Relaxed surfaces of Zr7O11N2 (P1)

Miller indices refer to the conventional cell with roughly a = 8.2 Å, b = 8.2 Å, c = 8.2 Å, alpha = 73.2°, beta = 73.0°, gamma = 72.7°. A slab's termination, or an adsorbate's site, needn't be the most stable one. Unless it was free, the lattice is the bulk crystal's, which may come from another functional.

A (-112) slab (16 N, 88 O and 56 Zr atoms), relaxed in r2SCAN with the first 73 atoms held:
160
Lattice="12.5849 0 0 -3.1178 12.6654 0 0 0 25.9792" pbc="T T F"
O 9.052 5.136 10.652
N 9.239 9.365 10.74
O 5.888 11.039 10.731
N 8.966 1.901 10.77
O 2.994 2.147 10.765
O -0.355 3.506 10.894
O 2.944 9.028 10.899
O 3.021 5.346 11.016
O 9.397 12.439 10.963
O -0.504 10.931 11.088
Zr 5.097 1.798 11.3
Zr 7.982 10.917 11.343
Zr 11.123 5.265 11.437
Zr 8.243 7.453 11.352
Zr 2.126 0.267 11.521
Zr 11.048 1.76 11.484
Zr 5.167 5.424 11.509
O 10.482 7.171 11.512
Zr -1.28 9.036 11.53
Zr 1.67 3.746 11.563
Zr 4.901 9.346 11.591
Zr 1.621 10.699 11.646
Zr 8.053 0.159 11.742
Zr 8.096 3.58 11.725
Zr 2.081 7.251 11.773
O 0.577 5.688 12.028
O 6.975 9.086 12.087
N 4.147 0.137 12.228
O 1.017 1.88 12.209
O 3.753 11.038 12.248
O 10.11 0.013 12.294
O 4.199 7.351 12.291
N 0.754 8.813 12.265
O 4.603 3.472 12.422
O 10.219 3.572 12.401
O 6.971 5.385 12.526
O 6.872 1.765 12.584
O 8.549 7.571 13.395
O 8.477 10.883 13.444
O 11.516 1.565 13.609
O -1.44 12.373 13.599
N 1.864 3.937 13.688
O 11.097 5.611 13.679
N -1.527 9.139 13.718
O 5.085 9.384 13.712
O 8.154 3.6 13.847
O 1.737 10.743 13.842
O 2.022 7.011 13.91
O 4.706 5.503 14.035
O 5.112 12.584 13.964
Zr 7.189 9.035 14.248
Zr 0.868 2.025 14.3
Zr 0.607 5.489 14.291
Zr 0.555 8.997 14.432
Zr 0.63 12.502 14.385
O 3.107 1.744 14.459
Zr 3.93 3.608 14.477
Zr 10.111 3.919 14.539
Zr 4.218 7.504 14.468
Zr 3.762 10.983 14.511
Zr 7.259 12.661 14.457
Zr 6.831 5.271 14.594
Zr 7.291 1.823 14.72
Zr 10.145 7.396 14.69
Zr -2.397 10.817 14.672
O 5.787 0.26 14.976
O -0.4 3.658 15.034
O 9.409 1.923 15.238
N 5.964 3.385 15.213
O 8.962 5.611 15.196
O -0.383 7.251 15.241
N 6.239 7.375 15.176
O 3.108 9.118 15.156
O 1.167 5.875 7.477
O 1.084 12.283 7.515
O 10.424 7.258 7.605
O 6.827 8.939 7.72
O 3.862 3.72 7.817
O 1.042 9.172 7.833
O 0.827 1.817 7.855
N 7.101 1.947 7.983
O 10.044 3.611 8.017
N 3.894 7.334 8.001
O -2.057 10.881 7.996
O 6.076 12.57 8.034
O 7.208 5.253 8.053
O 3.91 10.81 8.114
Zr -0.117 7.096 8.331
Zr 6.007 0.109 8.426
Zr 5.953 3.636 8.456
Zr 9.462 5.655 8.544
Zr 6.015 10.595 8.542
Zr 0.055 10.885 8.488
Zr 9.108 1.781 8.617
Zr 5.96 7.205 8.637
Zr 2.753 2.208 8.666
Zr 2.858 5.66 8.692
Zr 2.931 9.005 8.729
Zr 9.541 9.124 8.726
Zr -0.469 3.368 8.766
Zr -3.03 12.664 8.868
O 8.102 11.023 9.098
O 4.777 1.699 9.197
O 8.466 7.362 9.247
O 1.617 3.817 9.32
N -1.105 5.492 9.324
O 2.105 0.187 9.39
N 11.289 1.562 9.367
O 4.929 5.382 9.435
O -1.055 8.833 9.419
O 5.125 8.953 9.589
O 1.589 7.178 9.68
O 1.738 11.032 9.661
O 6.561 0.332 10.392
O 6.402 3.567 10.513
O 6.358 6.975 10.667
O -0.26 10.757 15.285
O 6.665 10.753 15.432
O 8.944 9.072 15.539
O 8.913 12.537 15.619
O 1.17 2.035 16.339
O 1.178 5.459 16.329
O 3.82 7.054 16.524
O 3.695 0.044 16.604
N 3.684 3.708 16.59
O 10.271 4.002 16.607
O 1 9.015 16.63
N 3.934 11.14 16.624
O 6.937 5.25 16.782
O 10.245 7.143 16.833
O -2.17 10.847 16.796
O 7.116 1.665 16.876
Zr 5.674 0.093 17.157
Zr 3.067 9.337 17.201
Zr 5.61 3.538 17.273
Zr -0.163 3.628 17.257
Zr 5.86 7.055 17.332
Zr 8.921 5.519 17.355
Zr -0.057 7.077 17.425
Zr -0.111 10.626 17.363
Zr 6.203 10.845 17.392
Zr 9.449 2.188 17.457
O 9.363 0.112 17.594
Zr 9.384 9.102 17.589
Zr 2.688 1.935 17.673
Zr 2.813 5.42 17.665
Zr 9.177 12.615 17.664
N 11.442 1.922 17.942
O 7.884 7.437 17.932
O 5.137 8.993 17.873
N 8.147 10.689 18.139
O 1.819 10.941 18.149
O 4.788 1.804 18.198
O -0.732 5.39 18.181
O -1.124 8.995 18.218
O 4.876 5.442 18.284
O 1.572 0.312 18.396
O 1.74 3.643 18.404
O 8.542 3.793 18.379
O 1.75 7.039 18.378

A (111) slab (8 N, 44 O and 28 Zr atoms), relaxed in r2SCAN with the first 33 atoms held:
80
Lattice="9.5574 0 0 4.7134 8.3113 0 0 0 26.867" pbc="T T F"
N 9.112 2.297 11.329
N 5.929 0.853 11.383
O 3.055 3.078 11.563
O 9.61 5.482 11.603
O 13.055 7.434 11.594
O 7.007 8.082 11.918
Zr 10.607 3.625 12.097
Zr 11.07 7.12 12.058
Zr 0.3 0.382 12.223
Zr 3.925 1.186 12.241
Zr 7.11 2.469 12.308
Zr 4.506 4.571 12.271
Zr 7.651 6.121 12.385
O 12 5.267 12.796
O 5.653 6.171 12.929
O 9.186 7.557 12.961
O 1.504 1.863 13.103
N 5.144 2.721 13.203
O 7.889 4.16 13.415
O 8.102 1.106 13.452
O 10.392 3.913 14.292
O 11.304 7.294 14.301
O 4.273 4.782 14.508
O 3.502 1.129 14.728
O 7.682 6.418 14.748
O 5.267 8.294 14.731
Zr 11.848 5.326 14.938
Zr 1.387 1.969 15.172
Zr 5.63 6.261 15.199
Zr 9.35 7.717 15.182
Zr 8.02 0.408 15.338
Zr 4.73 2.812 15.267
Zr 8.521 4.271 15.389
O 12.475 5.18 8.214
O 1.702 1.728 8.51
O 5.716 6.475 8.456
O 9.056 7.52 8.491
O 7.68 0.952 8.828
O 5.235 2.877 8.798
O 8.282 4.037 8.782
Zr 5.682 0.733 9.342
Zr 9.339 2.136 9.298
Zr 3.14 3.541 9.276
Zr 6.241 4.659 9.29
Zr 7.045 8.157 9.301
Zr 13.297 6.768 9.426
Zr 9.462 5.655 9.466
O 10.704 3.937 9.898
O 11.132 6.915 9.909
O 0.434 0.125 10.049
O 3.69 1.113 10.109
O 7.622 6.237 10.214
N 4.319 5.053 10.271
O 6.523 4.179 11.258
O 6.022 1.142 15.718
O 6.355 4.085 15.869
O 9.987 5.779 15.935
N 9.025 2.259 16.002
O 2.747 3.506 16.002
O 13.173 6.689 15.965
O 1.798 1.442 17.235
N 8.957 7.944 17.216
N 5.892 6.4 17.265
O 7.802 0.273 17.423
O 8.306 4.631 17.476
O 4.744 2.684 17.568
O 11.688 5.472 17.922
Zr 5.941 0.912 17.977
Zr 6.321 4.267 17.978
Zr 2.774 3.606 18.122
Zr 3.95 6.764 18.133
Zr 9.324 1.856 18.2
Zr 9.6 6.235 18.21
Zr 6.895 7.873 18.262
O 7.206 2.511 18.685
O 4.435 4.825 18.885
N 0.283 0.012 19.032
O 10.634 3.174 19.049
O 10.694 7.702 19.198
O 7.931 6.539 19.325

A (2-11) slab (16 N, 88 O and 56 Zr atoms), relaxed in r2SCAN with the first 72 atoms held:
160
Lattice="12.5416 0 0 3.1234 12.6679 0 0 0 25.9131" pbc="T T F"
O 12.419 0.14 10.648
N 9.472 2.116 10.697
O 6.304 3.597 10.723
O 9.482 5.334 10.657
O 8.915 9.97 10.716
O 12.494 10.971 10.779
N 5.954 0.228 10.935
O 2.859 5.71 10.94
O 2.853 9.249 10.99
Zr 10.365 0.201 11.249
Zr 7.398 1.93 11.298
Zr 0.785 2.087 11.258
Zr 13.37 5.494 11.33
Zr 10.419 11.174 11.297
Zr 13.218 9.025 11.407
O 6.203 11.202 11.423
Zr 3.916 0.432 11.508
Zr 3.743 3.892 11.514
Zr 7.295 5.485 11.511
Zr 10.272 7.171 11.484
Zr 7.168 9.264 11.492
Zr 3.987 11.134 11.637
Zr 10.363 3.689 11.78
Zr 3.741 7.405 11.751
O 5.279 5.861 12.04
N 8.149 7.358 12.006
O 11.178 9.168 12.037
O 5.185 8.903 12.066
O 8.372 0.155 12.156
N 1.628 3.726 12.237
O 8.265 3.764 12.29
O 14.15 7.334 12.304
O 1.716 0.541 12.44
O 11.494 5.535 12.409
O 14.575 11.375 12.416
O 11.586 2.052 12.455
O 4.548 2.26 12.499
O 9.979 11.081 13.414
O 7.02 1.898 13.506
O 13.317 9.363 13.527
O 10.302 7.4 13.605
O 7.365 12.594 13.615
O 3.674 4.562 13.673
O 7.254 5.564 13.737
N 7.355 9.376 13.655
O 4.187 10.858 13.68
O 10.16 0.303 13.897
O 10.155 3.841 13.948
N 3.837 7.489 13.892
Zr 8.248 7.461 14.207
Zr 11.209 9.348 14.215
Zr 8.13 0.086 14.287
Zr 5.179 5.766 14.254
Zr 5.281 9.19 14.255
Zr 5.032 1.763 14.441
Zr 7.977 3.618 14.364
Zr 1.927 3.857 14.449
O 13.504 5.795 14.38
Zr 2.055 0.077 14.468
Zr 14.34 7.693 14.465
Zr 14.167 11.152 14.471
Zr 11.288 5.727 14.595
Zr 11.042 1.997 14.708
Zr 8.246 10.95 14.738
O 12.58 0.453 14.997
N 2.909 1.951 14.963
O 12.486 3.496 15.023
O 5.938 3.761 14.994
O 6.255 7.415 15.113
O 6.148 11.025 15.247
N 12.053 10.986 15.194
O 8.91 1.927 15.262
O 1.839 0.115 7.631
O 5.137 5.565 7.645
O 8.136 7.482 7.597
O 4.977 9.203 7.564
O 2.007 3.65 7.697
O 11.641 9.148 7.721
O 10.954 2.797 7.752
N 2.11 7.414 7.807
O 14.687 10.825 7.828
O 8.071 11.031 7.789
O 4.916 2.026 8.046
N 11.246 5.722 7.977
O 8.217 4.055 8.224
Zr 6.097 7.419 8.263
Zr 2.789 1.891 8.423
Zr 12.493 3.928 8.372
Zr 12.549 7.398 8.395
Zr 6.049 10.838 8.415
Zr 9.278 5.87 8.536
Zr 3.115 5.759 8.642
Zr 12.584 10.779 8.619
Zr 15.625 12.533 8.602
Zr 9.364 2.048 8.67
Zr 6.054 3.901 8.69
Zr 3.051 9.04 8.656
Zr 8.873 9.275 8.665
Zr 5.784 0.171 8.846
N 10.25 0.16 8.986
O 7.315 1.639 9.04
O 0.697 1.919 9.114
O 10.5 11.328 9.053
O 13.625 5.492 9.27
N 6.903 9.108 9.33
O 3.771 0.013 9.355
O 13.531 9.165 9.372
O 4.134 4.095 9.487
O 6.909 5.97 9.533
O 4.282 7.394 9.475
O 9.846 7.702 9.53
O 4.236 10.966 9.462
O 12.055 3.819 10.441
O 2.886 2.08 10.51
O 12.263 7.311 10.529
O 9.336 5.941 15.314
O 6.325 0.146 15.401
O 12.109 7.813 15.383
O 9.492 9.323 15.409
O 2.486 9.492 15.397
O 4.711 5.721 16.339
O 8.099 3.97 16.402
O 4.937 9.178 16.412
O 4.982 1.967 16.488
N 2.071 4.045 16.532
O 2.028 7.194 16.496
O 11.515 5.458 16.611
O 14.225 11.702 16.574
O 2.043 0.135 16.67
O 8.077 7.601 16.743
N 11.205 2.049 16.801
O 8.02 11.08 16.792
Zr 12.57 0.353 17.134
Zr 2.995 2.136 17.174
Zr 12.636 3.784 17.169
Zr 5.965 3.948 17.227
Zr 8.92 5.651 17.343
Zr 6.003 7.354 17.271
Zr 5.851 10.789 17.316
Zr 2.84 9.135 17.388
Zr 12.334 11.088 17.365
Zr 9.121 2.323 17.462
Zr 12.466 7.372 17.452
Zr 9.006 9.245 17.516
Zr 5.915 0.357 17.558
Zr 2.938 5.632 17.665
O 10.455 7.781 17.945
N 13.32 9.241 17.924
O 10.317 10.919 17.865
O 9.103 0.327 17.973
O 1.032 2.058 18.033
O 6.991 2.131 17.976
N 6.895 5.631 18.015
O 3.871 10.971 18.008
O 4.1 3.873 18.175
O 3.951 7.504 18.23
O 6.917 9.264 18.246
O 4.19 0.515 18.359
O 9.716 4.029 18.356
O 13.495 5.699 18.35

A (12-1) slab (16 N, 88 O and 56 Zr atoms), relaxed in r2SCAN with the first 71 atoms held:
160
Lattice="12.4976 0 0 3.182 12.6904 0 0 0 25.9395" pbc="T T F"
O 10.511 11.287 10.632
O 13.836 8.558 10.713
O 14.033 12.325 10.738
O 7.562 5.094 10.825
O 4.244 6.933 10.95
O 4.363 10.651 10.862
O 7.304 1.416 11.013
N 7.684 12.523 10.988
Zr 11.812 1.544 11.234
Zr 2.243 3.498 11.157
Zr 14.76 10.394 11.338
Zr 5.483 5.344 11.43
Zr 11.975 12.544 11.396
Zr 5.204 1.759 11.476
Zr 8.373 3.236 11.491
Zr 8.809 6.825 11.484
Zr 11.716 8.604 11.504
Zr 8.642 10.645 11.519
Zr 5.341 8.803 11.63
Zr 5.619 12.268 11.649
O 9.801 1.759 11.67
Zr 11.901 5.131 11.695
Zr 2.349 6.876 11.794
O 12.718 10.544 11.924
O 6.758 7.281 11.975
N 9.624 8.686 11.961
O 9.69 4.946 12.167
O 0.413 0.09 12.292
O 6.318 3.519 12.341
O 3.324 8.852 12.29
N 6.587 10.388 12.277
O 3.267 1.836 12.409
O 3.152 4.915 12.42
O 12.744 6.964 12.432
O 13.014 3.396 12.515
O 9.331 10.859 13.425
O 5.658 1.234 13.547
O 14.792 10.782 13.532
N 11.734 12.551 13.509
O 5.278 5.83 13.594
O 11.753 8.968 13.551
O 8.603 3.101 13.676
O 8.801 6.867 13.701
O 11.628 5.193 13.824
O 5.512 12.327 13.787
O 11.509 1.475 13.912
N 2.452 7.066 13.95
O 5.254 8.648 13.975
Zr 12.69 10.73 14.12
Zr 9.762 8.777 14.196
Zr 9.528 4.936 14.3
Zr 3.577 1.368 14.446
Zr 6.742 7.087 14.358
Zr 3.154 8.992 14.439
Zr 3.433 12.576 14.393
Zr 6.483 3.146 14.467
Zr 3.409 5.188 14.482
Zr 6.322 10.468 14.453
Zr 12.606 3.345 14.593
Zr 12.884 6.81 14.611
O 7.751 8.992 14.633
Zr 9.85 12.363 14.657
Zr 9.614 1.419 14.757
O 1.525 1.824 14.937
N 4.392 3.229 14.923
O 7.486 5.087 14.886
O 7.639 12.179 15.13
N 1.355 4.931 15.239
O 10.589 3.395 15.252
O 10.86 7.323 15.255
O 4.268 10.751 15.303
O 6.481 7.241 7.49
O 4.163 8.921 7.554
O 9.636 8.903 7.637
O 3.38 1.535 7.777
O 6.437 3.368 7.808
O 12.48 4.224 7.816
O 3.586 5.179 7.761
O 12.635 10.56 7.801
N 6.6 10.697 7.753
O 3.58 12.225 7.794
N 9.644 5.318 8.008
O 12.463 7.032 8.046
O 9.574 12.386 7.968
Zr 7.503 8.86 8.209
Zr 4.332 3.342 8.432
Zr 4.632 7.123 8.412
Zr 1.522 5.397 8.478
Zr 10.405 7.145 8.514
Zr 4.688 10.528 8.534
Zr 1.385 1.309 8.573
Zr 10.793 3.543 8.6
O 2.449 7.304 8.637
Zr 13.473 8.757 8.638
Zr 10.616 10.722 8.6
Zr 14.056 12.237 8.615
Zr 7.669 4.945 8.682
Zr 7.304 1.597 8.802
Zr 7.564 12.277 8.76
N 11.599 1.506 8.939
O 8.838 0.142 9.029
O 2.238 3.402 9.036
O 14.815 10.389 9.231
N 8.62 3.136 9.345
O 5.367 1.665 9.381
O 5.658 5.482 9.351
O 8.465 7.32 9.515
O 11.538 9.017 9.505
O 8.517 10.349 9.468
O 5.54 12.456 9.475
O 5.781 8.732 9.604
O 11.348 3.625 10.493
O 1.288 1.714 10.568
O 4.328 3.568 10.574
N 13.775 5.354 10.573
O 10.891 6.68 10.589
O 13.708 9.122 15.383
O 13.562 12.131 15.408
O 7.552 1.508 15.456
O 10.936 10.612 15.472
N 6.418 7.118 16.437
O 0.094 0.32 16.55
O 6.493 3.567 16.478
O 9.536 5.421 16.484
O 3.626 5.468 16.501
O 3.575 8.5 16.467
O 3.576 1.366 16.634
O 6.529 10.33 16.591
O 12.941 6.912 16.687
O 9.518 12.416 16.755
N 9.866 1.605 16.934
O 12.64 3.133 16.895
O 9.432 8.67 16.857
Zr 1.592 1.56 17.12
Zr 10.856 7.155 17.229
Zr 4.632 3.323 17.268
Zr 10.383 3.687 17.33
Zr 1.279 5.004 17.295
Zr 7.4 5.324 17.251
Zr 7.454 12.044 17.253
Zr 14.049 8.686 17.433
Zr 4.384 10.423 17.417
Zr 13.708 12.348 17.388
Zr 10.492 10.602 17.517
Zr 7.666 1.422 17.558
Zr 7.467 8.537 17.606
Zr 4.474 6.943 17.699
O 2.507 3.395 17.921
O 11.872 8.942 17.903
N 14.875 10.534 17.946
O 5.431 12.296 17.97
O 8.534 3.554 18.135
O 11.673 5.247 18.055
N 11.759 12.182 18.099
O 5.723 1.922 18.237
O 5.508 5.205 18.253
O 8.515 10.627 18.317
O 8.172 6.878 18.441
O 2.476 7.047 18.359
O 5.365 8.798 18.406
